Relaxed surfaces of AgNbO3 (R-3)

Miller indices refer to the conventional cell with roughly a = 5.3 Å, c = 16.2 Å. A slab's termination, or an adsorbate's site, needn't be the most stable one. Unless it was free, the lattice is the bulk crystal's, which may come from another functional.

A (0001) slab (6 Ag, 6 Nb and 18 O atoms), relaxed in r2SCAN+rVV10:
30
Lattice="5.3484 0 0 -2.6742 4.6319 0 0 0 29.9883" pbc="T T F"
Ag 0 0 7.806
O 2.122 0.045 8.504
O 4.248 1.815 8.504
O 1.653 2.772 8.504
Nb 0 3.088 9.383
Nb 2.674 1.544 9.856
O 1.002 1.822 10.736
O -1.598 2.853 10.736
O 0.595 4.589 10.736
Ag 0 0 11.885
Ag 0 3.088 12.74
O 1.586 0.237 13.881
O 4.351 1.255 13.881
O 2.086 3.14 13.881
Nb 2.674 1.544 14.727
Nb 0 0 15.262
O 3.672 0.289 16.107
O 1.088 1.307 16.107
O 3.262 3.036 16.107
Ag 0 3.088 17.248
Ag 2.674 1.544 18.103
O -0.595 1.587 19.252
O 1.598 3.323 19.252
O -1.002 4.354 19.252
Nb 0 0 20.133
Nb 0 3.088 20.606
O 0.552 1.498 21.485
O -1.653 3.404 21.485
O 1.1 4.361 21.485
Ag 2.674 1.544 22.182

A (10-17) slab (10 Ag, 10 Nb and 30 O atoms), relaxed in r2SCAN+rVV10:
50
Lattice="5.3484 0 0 -2.6742 12.063 0 0 0 25.4789" pbc="T T F"
O -1.57 9.523 7.647
O 0.977 10.331 7.837
Ag 2.694 0.329 8.099
O 0.484 0.189 8.571
O -0.45 7.069 8.766
Nb -0.115 8.855 8.849
Nb 2.605 10.419 8.808
O 3.704 1.966 9.278
Ag 0.135 5.035 9.536
Ag 2.705 6.732 9.645
O 1.648 8.798 9.678
O 0.934 2.928 9.79
O -1.154 9.714 10.142
Nb -0.061 1.111 10.364
Nb 2.63 2.766 10.636
O 3.236 4.573 10.632
O 1.984 11.376 10.592
O 1.625 0.992 11.238
O 1.082 6.108 11.513
O 4.203 1.873 11.74
Ag 0.005 10.968 11.839
O 3.674 6.992 12.006
Ag 2.631 9.199 11.985
O 2.1 3.414 12.56
Nb 2.678 5.231 12.595
Nb -0.003 6.832 12.884
O 0.574 8.649 12.919
Ag 0.043 2.864 13.494
O -1 5.071 13.473
Ag 2.669 1.095 13.64
O -1.529 10.19 13.739
O 1.593 5.955 13.966
O 1.049 11.071 14.241
O -0.562 7.49 14.847
Nb 0.045 9.297 14.843
O 0.69 0.687 14.887
Nb 2.736 10.952 15.115
O 3.828 2.349 15.337
O 1.74 9.135 15.689
O 1.026 3.265 15.801
Ag -0.031 5.331 15.834
Ag 2.539 7.028 15.943
O -1.03 10.097 16.201
Nb 2.79 3.208 16.63
Nb 0.069 1.644 16.671
O 3.124 4.994 16.712
O 2.191 11.874 16.908
Ag -0.02 11.734 17.38
O 1.697 1.732 17.642
O 4.245 2.54 17.832

A (2-1-16) slab (12 Ag, 12 Nb and 36 O atoms), relaxed in r2SCAN+rVV10:
60
Lattice="8.1762 0 0 -3.4987 8.5777 0 0 0 24.9885" pbc="T T F"
O 7.215 0.176 6.586
O -0.292 3.274 6.927
Ag 4.288 6.788 6.945
O 4.777 4.728 7.214
Nb -0.305 1.489 7.617
O -0.77 5.91 7.643
Ag 3.854 1.745 7.683
O 1.548 1.025 7.756
Nb 6.415 4.173 7.9
O 6.001 2.279 8.248
Ag 3.027 4.853 8.521
O 0.032 8.329 9.252
Nb -0.361 6.462 9.39
O -0.167 1.162 9.589
O 2.694 2.484 9.613
O 1.383 5.726 9.607
O -1.453 4.617 9.695
Nb 1.684 0.583 9.788
O -2.171 7.314 9.922
Ag 5.635 0.599 10.016
O 3.445 4.796 11.193
Ag -0.852 2.954 11.258
Nb 3.085 2.94 11.397
O 4.88 2.3 11.529
O -0.156 6.309 11.499
O 2.628 7.467 11.475
O 2.032 1.079 11.578
Nb 1.614 5.663 11.723
Ag 5.551 5.684 11.812
O 1.25 3.786 11.946
O 6.927 1.217 13.043
Ag -0.874 7.896 13.177
Nb 3.063 7.917 13.265
O 6.144 3.923 13.41
O 3.297 2.703 13.459
O 2.049 6.113 13.514
O 4.834 7.271 13.489
Nb 5.091 2.063 13.592
Ag 0.852 2.048 13.731
O 4.732 0.206 13.795
Ag 2.541 4.403 14.972
O -1.328 6.266 15.067
Nb -1.684 4.419 15.2
O 1.453 0.386 15.293
O 5.482 2.518 15.376
O 0.167 3.84 15.4
O 3.295 7.854 15.381
Nb 5.039 7.119 15.599
O 4.646 5.251 15.737
Ag 5.15 0.149 16.468
O 2.175 2.723 16.74
Nb 1.761 0.83 17.088
O -1.548 3.978 17.232
Ag 4.322 3.258 17.306
O -2.729 7.67 17.346
Nb 0.305 3.513 17.372
O 3.399 0.274 17.774
Ag 0.39 6.792 18.043
O 0.292 1.728 18.062
O 0.961 4.826 18.403

A (0001) slab (8 Ag, 8 Nb and 24 O atoms), relaxed in r2SCAN+rVV10 with the first 12 atoms held:
40
Lattice="5.3484 0 0 -2.6742 4.6319 0 0 0 35.3463" pbc="T T F"
Nb 2.674 1.544 14.729
Nb 0 0 15.259
O 3.674 0.291 16.108
O 1.089 1.305 16.108
O 3.26 3.036 16.108
Ag 0 3.088 17.24
Ag 2.674 1.544 18.106
O -0.586 1.595 19.238
O 1.585 3.327 19.238
O -1 4.341 19.238
Nb 0 0 20.087
Nb 0 3.088 20.617
Ag 0 0 7.806
O 2.122 0.045 8.504
O 4.248 1.815 8.504
O 1.653 2.772 8.504
Nb 0 3.088 9.383
Nb 2.674 1.544 9.856
O 1.002 1.822 10.736
O -1.598 2.853 10.736
O 0.595 4.589 10.736
Ag 0 0 11.885
Ag 0 3.088 12.74
O 1.586 0.237 13.881
O 4.351 1.255 13.881
O 2.086 3.14 13.881
O 0.588 1.492 21.465
O -1.676 3.377 21.465
O 1.088 4.395 21.465
Ag 2.674 1.544 22.606
Ag 0 0 23.461
O 2.079 0.043 24.61
O 4.272 1.779 24.61
O 1.672 2.81 24.61
Nb 0 3.088 25.491
Nb 2.674 1.544 25.964
O 1.022 1.86 26.843
O -1.574 2.817 26.843
O 0.552 4.586 26.843
Ag 0 0 27.54
